Relaxed structures from a DFT study of these cases:
- Ag in place of one Mo atom 1.1 Å below the Si-terminated tetragonal MoSi2(112) surface
- Ag in place of one Mo atom 3.1 Å below the Si-terminated tetragonal MoSi2(112) surface
- Ag in place of one Mo atom 5.0 Å below the Si-terminated tetragonal MoSi2(112) surface

They can include metastable forms, forms that only their symmetry keeps from distorting, and reference structures, such as a clean host or a free molecule. Many lattices were held, and may come from another functional. Learned potentials proposed many of the starting structures, and made any amorphous part.

A slab (20 Mo and 48 Si atoms), relaxed in rev-vdW-DF2 with the first 20 atoms held:
68
Lattice="9.0932 0 0 -4.5466 9.0856 0 0 0 24" pbc="T T F"
Si 2.273 3.452 5.5
Si 6.82 3.452 5.5
Si -2.273 7.995 5.5
Si 2.273 7.995 5.5
Si 0 2.289 6.172
Si 4.546 2.289 6.172
Si 0 6.832 6.172
Si 4.546 6.832 6.172
Mo 2.273 1.168 6.82
Mo 6.82 1.168 6.82
Mo -2.273 5.711 6.82
Mo 2.273 5.711 6.82
Si 0 0.047 7.468
Si 4.546 0.047 7.468
Si 0 4.59 7.468
Si 4.546 4.59 7.468
Si 2.273 3.426 8.141
Si 6.82 3.426 8.141
Si -2.273 7.969 8.141
Si 2.273 7.969 8.141
Mo 0 2.293 8.791
Mo 4.547 2.293 8.791
Mo 0 6.836 8.791
Mo 4.547 6.836 8.791
Si 2.273 1.163 9.403
Si 6.82 1.163 9.403
Si -2.273 5.706 9.403
Si 2.273 5.706 9.403
Si 0 0.009 10.097
Si 4.547 0.009 10.097
Si 0 4.551 10.097
Si 4.547 4.552 10.097
Mo 2.272 3.424 10.744
Mo 6.819 3.424 10.744
Mo -2.274 7.967 10.744
Mo 2.272 7.967 10.744
Si 0.002 2.303 11.431
Si 4.549 2.303 11.431
Si 0.002 6.846 11.431
Si 4.549 6.846 11.431
Si 2.274 1.141 12.078
Si 6.821 1.141 12.079
Si -2.272 5.684 12.078
Si 2.274 5.684 12.078
Mo -0.001 0.017 12.713
Mo 4.545 0.017 12.713
Mo -0.001 4.56 12.713
Mo 4.545 4.559 12.713
Si 2.279 3.402 13.305
Si 6.825 3.402 13.305
Si -2.268 7.945 13.305
Si 2.279 7.945 13.305
Si -0.016 2.29 14.201
Si 4.531 2.291 14.201
Si -0.016 6.833 14.201
Si 4.531 6.833 14.202
Mo 2.273 1.109 14.637
Mo 6.819 1.109 14.637
Mo -2.274 5.652 14.637
Mo 2.273 5.652 14.637
Si 4.497 0.021 15.317
Si 9.044 0.02 15.317
Si -0.049 4.563 15.317
Si 4.498 4.563 15.317
Si 2.053 3.323 15.784
Si 6.6 3.323 15.784
Si -2.492 7.866 15.784
Si 2.05 7.865 15.783

A slab (1 Ag, 19 Mo and 48 Si atoms), relaxed in rev-vdW-DF2 with the first 20 atoms held:
68
Lattice="9.0932 0 0 -4.5466 9.0856 0 0 0 24" pbc="T T F"
Si 2.273 3.452 5.5
Si 6.82 3.452 5.5
Si -2.273 7.995 5.5
Si 2.273 7.995 5.5
Si 0 2.289 6.172
Si 4.546 2.289 6.172
Si 0 6.832 6.172
Si 4.546 6.832 6.172
Mo 2.273 1.168 6.82
Mo 6.82 1.168 6.82
Mo -2.273 5.711 6.82
Mo 2.273 5.711 6.82
Si 0 0.047 7.468
Si 4.546 0.047 7.468
Si 0 4.59 7.468
Si 4.546 4.59 7.468
Si 2.273 3.426 8.141
Si 6.82 3.426 8.141
Si -2.273 7.969 8.141
Si 2.273 7.969 8.141
Mo 0.005 2.294 8.795
Mo 4.541 2.293 8.799
Mo 0 6.837 8.79
Mo 4.549 6.839 8.79
Si 2.273 1.159 9.409
Si 6.82 1.166 9.403
Si -2.272 5.708 9.421
Si 2.273 5.708 9.398
Si -0.002 0.01 10.086
Si 4.546 0.002 10.096
Si -0.004 4.55 10.099
Si 4.555 4.555 10.098
Mo 6.819 3.421 10.74
Mo 2.269 7.971 10.741
Mo 2.273 3.429 10.764
Mo -2.272 7.956 10.772
Si -0.004 2.306 11.432
Si 4.553 2.289 11.419
Si 0.002 6.839 11.411
Si 4.55 6.845 11.412
Si 2.269 1.14 12.089
Si 6.815 1.154 12.074
Si -2.271 5.656 12.133
Si 2.285 5.69 12.077
Mo -0.002 0.022 12.68
Mo 4.552 4.549 12.7
Mo -0.001 4.561 12.724
Mo -0.011 9.076 12.728
Si 2.28 3.392 13.322
Si 6.805 3.429 13.334
Si 2.306 7.943 13.309
Si -2.29 7.973 13.334
Si 0.044 6.767 14.078
Si 4.539 6.825 14.061
Si 4.546 2.308 14.195
Si -0.061 2.384 14.23
Mo 2.265 1.099 14.636
Mo 6.811 1.099 14.619
Mo 2.317 5.626 14.635
Si -0.058 0.114 15.267
Si 4.504 4.525 15.34
Si -0.109 9.05 15.337
Si -0.015 4.633 15.426
Si -2.754 7.698 15.724
Si 2.086 3.308 15.79
Si 1.977 7.839 15.772
Si 6.187 2.88 16.2
Ag -2.265 5.324 16.285

A slab (1 Ag, 19 Mo and 48 Si atoms), relaxed in rev-vdW-DF2 with the first 20 atoms held:
68
Lattice="9.0932 0 0 -4.5466 9.0856 0 0 0 24" pbc="T T F"
Si 2.273 3.452 5.5
Si 6.82 3.452 5.5
Si -2.273 7.995 5.5
Si 2.273 7.995 5.5
Si 0 2.289 6.172
Si 4.546 2.289 6.172
Si 0 6.832 6.172
Si 4.546 6.832 6.172
Mo 2.273 1.168 6.82
Mo 6.82 1.168 6.82
Mo -2.273 5.711 6.82
Mo 2.273 5.711 6.82
Si 0 0.047 7.468
Si 4.546 0.047 7.468
Si 0 4.59 7.468
Si 4.546 4.59 7.468
Si 2.273 3.426 8.141
Si 6.82 3.426 8.141
Si -2.273 7.969 8.141
Si 2.273 7.969 8.141
Mo 0.003 2.296 8.803
Mo 4.545 2.296 8.803
Mo 0 6.838 8.8
Mo 4.546 6.838 8.799
Si 2.273 1.164 9.403
Si 6.819 1.161 9.398
Si -2.274 5.707 9.385
Si 2.273 5.71 9.402
Si -0.001 0.005 10.091
Si 4.548 0.006 10.092
Si 0.004 4.553 10.101
Si 4.542 4.552 10.099
Mo 2.272 3.431 10.765
Mo 6.82 3.421 10.752
Mo -2.274 7.96 10.773
Mo 2.273 7.97 10.752
Si -0.002 2.306 11.432
Si 4.547 2.304 11.433
Si -0.005 6.844 11.435
Si 4.549 6.843 11.432
Si -2.274 5.657 11.972
Si 6.82 1.135 12.075
Si 2.272 1.153 12.061
Si 2.271 5.69 12.09
Mo 0.004 0.007 12.712
Mo 4.54 0.006 12.71
Mo -0.01 4.562 12.735
Mo 4.553 4.564 12.723
Si 2.28 3.411 13.324
Si 6.815 3.363 13.313
Si 2.27 7.974 13.334
Si -2.274 8.036 13.361
Si 4.454 6.838 14.145
Si -0.015 2.308 14.195
Si 4.561 2.311 14.207
Si 0.09 6.841 14.151
Mo 2.273 1.127 14.611
Mo 6.82 1.126 14.647
Mo 2.271 5.638 14.662
Ag -2.278 5.721 14.656
Si -4.509 9.065 15.305
Si -0.038 9.066 15.307
Si 0.014 4.498 15.427
Si 4.527 4.483 15.42
Si 2.245 3.3 15.819
Si 2.276 7.909 15.866
Si 6.841 3.285 16.085
Si -2.277 8.042 16.13

A slab (1 Ag, 19 Mo and 48 Si atoms), relaxed in rev-vdW-DF2 with the first 20 atoms held:
68
Lattice="9.0932 0 0 -4.5466 9.0856 0 0 0 24" pbc="T T F"
Si 2.273 3.452 5.5
Si 6.82 3.452 5.5
Si -2.273 7.995 5.5
Si 2.273 7.995 5.5
Si 0 2.289 6.172
Si 4.546 2.289 6.172
Si 0 6.832 6.172
Si 4.546 6.832 6.172
Mo 2.273 1.168 6.82
Mo 6.82 1.168 6.82
Mo -2.273 5.711 6.82
Mo 2.273 5.711 6.82
Si 0 0.047 7.468
Si 4.546 0.047 7.468
Si 0 4.59 7.468
Si 4.546 4.59 7.468
Si 2.273 3.426 8.141
Si 6.82 3.426 8.141
Si -2.273 7.969 8.141
Si 2.273 7.969 8.141
Mo 0.005 2.296 8.804
Mo 4.543 2.295 8.805
Mo -0.003 6.838 8.802
Mo 4.548 6.837 8.805
Si 2.275 1.163 9.406
Si 6.816 1.16 9.393
Si -2.272 5.709 9.381
Si 2.272 5.708 9.399
Si 0.002 0.01 10.096
Si 4.548 0.007 10.105
Si 4.543 4.547 10.108
Si 0.003 4.553 10.098
Mo 6.812 3.421 10.746
Mo 2.272 7.965 10.744
Mo 2.28 3.436 10.769
Mo -2.271 7.963 10.793
Si 0 2.306 11.418
Si 4.54 2.302 11.434
Si -0.006 6.849 11.437
Si 4.551 6.849 11.406
Si -2.273 5.657 11.956
Si 6.822 1.133 12.06
Si 2.274 1.154 12.086
Si 2.256 5.686 12.072
Mo -0.006 0.019 12.712
Mo 4.551 0.021 12.733
Mo -0.02 4.553 12.723
Mo 4.575 4.576 12.785
Si 2.27 3.409 13.341
Si 6.8 3.355 13.294
Si 2.286 7.973 13.31
Si -2.278 8.042 13.44
Si 4.471 6.864 14.034
Si -0.007 2.278 14.113
Si 0.05 6.856 14.14
Si 4.593 2.257 14.17
Mo 6.837 1.116 14.633
Mo 2.256 1.183 14.64
Ag -2.229 5.649 14.608
Mo 2.276 5.665 14.601
Si 0.086 0.009 15.369
Si 0.178 4.48 15.367
Si -0.183 9.063 15.384
Si 4.574 4.659 15.54
Si 2.568 3.316 15.834
Si 1.969 7.93 15.788
Si 7.287 3.19 15.937
Si 4.07 6.856 16.532

A slab (1 Ag, 19 Mo and 48 Si atoms), relaxed in rev-vdW-DF2 with the first 20 atoms held:
68
Lattice="9.0932 0 0 -4.5466 9.0856 0 0 0 24" pbc="T T F"
Si 2.273 3.452 5.5
Si 6.82 3.452 5.5
Si -2.273 7.995 5.5
Si 2.273 7.995 5.5
Si 0 2.289 6.172
Si 4.546 2.289 6.172
Si 0 6.832 6.172
Si 4.546 6.832 6.172
Mo 2.273 1.168 6.82
Mo 6.82 1.168 6.82
Mo -2.273 5.711 6.82
Mo 2.273 5.711 6.82
Si 0 0.047 7.468
Si 4.546 0.047 7.468
Si 0 4.59 7.468
Si 4.546 4.59 7.468
Si 2.273 3.426 8.141
Si 6.82 3.426 8.141
Si -2.273 7.969 8.141
Si 2.273 7.969 8.141
Mo 0 2.296 8.809
Mo 4.547 2.297 8.805
Mo 0.001 6.839 8.825
Mo 4.547 6.83 8.802
Si 2.276 1.161 9.414
Si 6.819 1.162 9.415
Si -2.27 5.702 9.409
Si 2.27 5.703 9.408
Si 4.547 9.075 10.017
Si 4.547 0.011 10.105
Si 4.546 4.532 10.096
Si 0 4.562 10.107
Mo 2.276 3.42 10.769
Mo 6.817 3.419 10.769
Mo -2.274 7.964 10.764
Mo 2.275 7.966 10.766
Si 4.546 2.327 11.446
Si 0 2.374 11.394
Si -0.001 6.832 11.45
Si 4.547 6.772 11.36
Si 2.329 1.162 12.086
Si 6.765 1.161 12.092
Si -2.283 5.685 12.105
Si 2.281 5.686 12.107
Ag 0.004 0.008 12.629
Mo 4.545 0.019 12.725
Mo -0.002 4.542 12.727
Mo 4.545 4.585 12.734
Si 2.245 3.399 13.364
Si 6.844 3.399 13.367
Si -2.186 7.923 13.356
Si 2.18 7.926 13.352
Si 4.544 2.287 14.183
Si -0.001 6.837 14.249
Si -0.003 2.408 14.404
Si 4.548 6.728 14.495
Mo 2.282 1.119 14.653
Mo 6.796 1.122 14.661
Mo -2.269 5.659 14.656
Mo 2.263 5.658 14.654
Si 0.011 0.001 15.234
Si 4.551 0.043 15.347
Si 4.544 4.476 15.347
Si -0.002 4.592 15.37
Si 2.295 3.342 15.916
Si 6.784 3.344 15.921
Si -2.212 7.909 15.876
Si 2.322 7.913 15.857

A slab (1 Ag, 19 Mo and 48 Si atoms), relaxed in rev-vdW-DF2 with the first 20 atoms held:
68
Lattice="9.0932 0 0 -4.5466 9.0856 0 0 0 24" pbc="T T F"
Si 2.273 3.452 5.5
Si 6.82 3.452 5.5
Si -2.273 7.995 5.5
Si 2.273 7.995 5.5
Si 0 2.289 6.172
Si 4.546 2.289 6.172
Si 0 6.832 6.172
Si 4.546 6.832 6.172
Mo 2.273 1.168 6.82
Mo 6.82 1.168 6.82
Mo -2.273 5.711 6.82
Mo 2.273 5.711 6.82
Si 0 0.047 7.468
Si 4.546 0.047 7.468
Si 0 4.59 7.468
Si 4.546 4.59 7.468
Si 2.273 3.426 8.141
Si 6.82 3.426 8.141
Si -2.273 7.969 8.141
Si 2.273 7.969 8.141
Mo 0 2.297 8.804
Mo 4.546 2.296 8.793
Mo 0 6.839 8.818
Mo 4.547 6.831 8.793
Si 2.274 1.158 9.413
Si 6.82 1.157 9.41
Si -2.273 5.702 9.407
Si 2.274 5.701 9.409
Si 4.546 0.012 10.093
Si 4.547 4.544 10.1
Si 0.001 4.561 10.111
Si -4.544 9.081 10.062
Mo 2.28 3.421 10.759
Mo 6.815 3.421 10.757
Mo -2.28 7.959 10.758
Mo 2.277 7.957 10.755
Si 4.552 2.309 11.425
Si -0.001 2.377 11.403
Si 0.003 6.826 11.438
Si 4.544 6.817 11.374
Si 2.336 1.162 12.082
Si 6.78 1.154 12.071
Si -2.268 5.684 12.1
Si 2.275 5.684 12.106
Mo 0.002 4.544 12.727
Mo 4.554 4.583 12.726
Mo 0.007 9.082 12.685
Ag 0.03 0.087 12.806
Si 2.213 3.386 13.347
Si -2.133 7.94 13.345
Si 2.134 7.935 13.342
Si 6.885 3.381 13.355
Si 4.55 2.297 14.172
Si 4.572 6.597 14.232
Si -0.011 6.833 14.249
Si 0.008 2.262 14.527
Mo 2.362 1.133 14.635
Mo 6.757 1.129 14.612
Mo -2.265 5.641 14.661
Mo 2.255 5.668 14.685
Si 4.519 0.079 15.343
Si -0.011 4.541 15.319
Si 4.543 4.492 15.375
Si 3.419 8.202 15.5
Si -2.945 7.981 15.648
Si 2.331 3.313 15.837
Si 6.743 3.318 15.852
Si 1.247 7.423 16.478

A slab (1 Ag, 19 Mo and 48 Si atoms), relaxed in rev-vdW-DF2 with the first 20 atoms held:
68
Lattice="9.0932 0 0 -4.5466 9.0856 0 0 0 24" pbc="T T F"
Si 2.273 3.452 5.5
Si 6.82 3.452 5.5
Si -2.273 7.995 5.5
Si 2.273 7.995 5.5
Si 0 2.289 6.172
Si 4.546 2.289 6.172
Si 0 6.832 6.172
Si 4.546 6.832 6.172
Mo 2.273 1.168 6.82
Mo 6.82 1.168 6.82
Mo -2.273 5.711 6.82
Mo 2.273 5.711 6.82
Si 0 0.047 7.468
Si 4.546 0.047 7.468
Si 0 4.59 7.468
Si 4.546 4.59 7.468
Si 2.273 3.426 8.141
Si 6.82 3.426 8.141
Si -2.273 7.969 8.141
Si 2.273 7.969 8.141
Mo -0.002 2.288 8.821
Mo 4.549 2.289 8.821
Mo -0.009 6.836 8.8
Mo 4.554 6.836 8.802
Si 2.273 1.179 9.404
Si 6.82 1.247 9.371
Si -2.273 5.699 9.422
Si 2.273 5.652 9.358
Si 0.068 0.021 10.107
Si 4.478 0.02 10.106
Si 0.005 4.565 10.11
Si 4.542 4.565 10.109
Mo 2.274 3.437 10.761
Mo 6.819 3.416 10.772
Mo -2.274 7.965 10.764
Ag 2.273 7.972 10.787
Si -0.002 2.293 11.465
Si 4.55 2.294 11.466
Si -0.06 6.837 11.479
Si 4.609 6.837 11.48
Si 2.274 1.141 12.097
Si -2.272 5.667 12.115
Si 6.821 1.199 12.172
Si 2.274 5.611 12.16
Mo 0.005 0.013 12.741
Mo 4.543 0.013 12.739
Mo 0.006 4.56 12.725
Mo 4.541 4.56 12.726
Si 2.275 3.387 13.358
Si 6.821 3.422 13.366
Si -2.271 7.937 13.36
Si 2.271 7.96 13.468
Si -0.004 2.293 14.251
Si 4.54 2.294 14.251
Si -0.002 6.84 14.271
Si 4.54 6.839 14.269
Mo 2.273 1.105 14.649
Mo 6.82 1.125 14.68
Mo -2.274 5.651 14.672
Mo 2.272 5.657 14.671
Si -0.021 4.543 15.342
Si 4.516 4.542 15.344
Si -0.01 9.082 15.353
Si 4.513 9.081 15.355
Si 2.165 3.332 15.866
Si 6.705 3.34 15.866
Si -2.38 7.88 15.869
Si 2.17 7.878 15.974
